Relaxed structures from a DFT study of O2 adsorbed on Hf/N-terminated HfN(100)

They can include metastable forms and reference structures, such as a clean host or a free molecule. Learned potentials proposed many of the starting structures, and made any amorphous part.

A slab (Hf40N40O2), relaxed in rev-vdW-DF2 with the first 40 atoms held:
82
Lattice="10.1277 0 0 0 10.1277 0 0 0 22.5" pbc="T T F"
N 0.01 0 6
Hf 5.074 0 6
N 3.048 1.013 6
Hf 8.112 1.013 6
Hf 1.023 2.026 6
N 6.087 2.026 6
Hf 4.061 3.038 6
N 9.125 3.038 6
N 2.035 4.051 6
Hf 7.099 4.051 6
Hf 0.01 5.064 6
N 5.074 5.064 6
Hf 3.048 6.077 6
N 8.112 6.077 6
N 1.023 7.089 6
Hf 6.087 7.089 6
N 4.061 8.102 6
Hf 9.125 8.102 6
Hf 2.035 9.115 6
N 7.099 9.115 6
Hf 0.01 0 8.265
N 5.074 0 8.265
Hf 3.048 1.013 8.265
N 8.112 1.013 8.265
N 1.023 2.026 8.265
Hf 6.087 2.026 8.265
N 4.061 3.038 8.265
Hf 9.125 3.038 8.265
Hf 2.035 4.051 8.265
N 7.099 4.051 8.265
N 0.01 5.064 8.265
Hf 5.074 5.064 8.265
N 3.048 6.077 8.265
Hf 8.112 6.077 8.265
Hf 1.023 7.089 8.265
N 6.087 7.089 8.265
Hf 4.061 8.102 8.265
N 9.125 8.102 8.265
N 2.035 9.115 8.265
Hf 7.099 9.115 8.265
Hf 8.112 1.023 10.53
Hf 1.021 2.016 10.53
N 9.118 3.043 10.55
Hf 4.072 3.054 10.527
Hf 7.08 4.059 10.527
Hf 0.009 5.058 10.522
Hf 3.077 6.086 10.504
Hf 6.056 7.08 10.503
Hf 9.124 8.109 10.522
Hf 2.053 9.107 10.527
N 0.014 10.123 10.55
Hf 5.06 10.112 10.527
N 3.05 1.017 10.57
N 6.082 2.022 10.57
N 2.039 4.057 10.561
N 5.07 5.068 10.62
N 8.102 6.081 10.56
N 1.031 7.085 10.56
N 4.062 8.098 10.62
N 7.093 9.11 10.562
Hf 0.003 0.003 12.706
Hf 3.039 1.011 12.718
Hf 6.093 2.027 12.718
Hf 9.129 3.035 12.706
Hf 2.017 4.042 12.701
N 2.99 6.06 12.697
Hf 8.125 6.079 12.699
Hf 1.006 7.087 12.699
N 6.14 7.107 12.696
Hf 7.115 9.124 12.701
N 4.054 3.044 12.844
N 7.093 4.06 12.846
N 2.039 9.105 12.845
N 5.078 10.122 12.844
N 8.108 1.018 12.862
N 1.024 2.02 12.862
N 0.01 5.063 12.851
N 9.121 8.103 12.851
Hf 5.062 5.092 12.964
Hf 4.069 8.074 12.965
O 4.799 5.893 14.822
O 4.336 7.274 14.822

A slab (Hf40N40O2), relaxed in rev-vdW-DF2 with the first 40 atoms held:
82
Lattice="10.1277 0 0 0 10.1277 0 0 0 22.5" pbc="T T F"
N 0.01 0 6
Hf 5.074 0 6
N 3.048 1.013 6
Hf 8.112 1.013 6
Hf 1.023 2.026 6
N 6.087 2.026 6
Hf 4.061 3.038 6
N 9.125 3.038 6
N 2.035 4.051 6
Hf 7.099 4.051 6
Hf 0.01 5.064 6
N 5.074 5.064 6
Hf 3.048 6.077 6
N 8.112 6.077 6
N 1.023 7.089 6
Hf 6.087 7.089 6
N 4.061 8.102 6
Hf 9.125 8.102 6
Hf 2.035 9.115 6
N 7.099 9.115 6
Hf 0.01 0 8.265
N 5.074 0 8.265
Hf 3.048 1.013 8.265
N 8.112 1.013 8.265
N 1.023 2.026 8.265
Hf 6.087 2.026 8.265
N 4.061 3.038 8.265
Hf 9.125 3.038 8.265
Hf 2.035 4.051 8.265
N 7.099 4.051 8.265
N 0.01 5.064 8.265
Hf 5.074 5.064 8.265
N 3.048 6.077 8.265
Hf 8.112 6.077 8.265
Hf 1.023 7.089 8.265
N 6.087 7.089 8.265
Hf 4.061 8.102 8.265
N 9.125 8.102 8.265
N 2.035 9.115 8.265
Hf 7.099 9.115 8.265
Hf 5.094 0.032 10.525
Hf 8.08 1.031 10.517
Hf 1.023 2.026 10.527
Hf 4.093 3.02 10.517
Hf 7.08 4.019 10.526
Hf -0.001 5.064 10.525
Hf 3.049 6.073 10.528
N 1.023 7.089 10.541
Hf 6.087 7.089 10.531
Hf 9.125 8.106 10.528
Hf 2.046 9.115 10.525
N 0.004 0.002 10.563
N 3.053 1.014 10.567
N 6.087 2.026 10.6
N 9.12 3.037 10.566
N 2.042 4.049 10.563
N 5.072 5.06 10.567
N 8.106 6.067 10.564
N 4.067 8.112 10.564
N 7.101 9.118 10.567
Hf 3.039 1.015 12.714
N 8.148 0.993 12.747
Hf 9.134 3.036 12.714
N 4.026 3.058 12.747
Hf 2.019 4.063 12.706
Hf 5.061 5.072 12.715
Hf 8.12 6.087 12.71
Hf 1.023 7.089 12.705
Hf 4.053 8.092 12.71
Hf 7.112 9.107 12.715
Hf 0.026 10.116 12.706
N 5.075 0.002 12.791
N 7.098 4.048 12.793
N 1.023 2.026 12.851
N 10.124 5.064 12.857
N 3.048 6.068 12.857
N 6.087 7.089 12.856
N 9.125 8.11 12.857
N 2.049 9.115 12.856
Hf 6.087 2.025 13.187
O 6.75 1.689 15.046
O 5.419 2.347 15.047
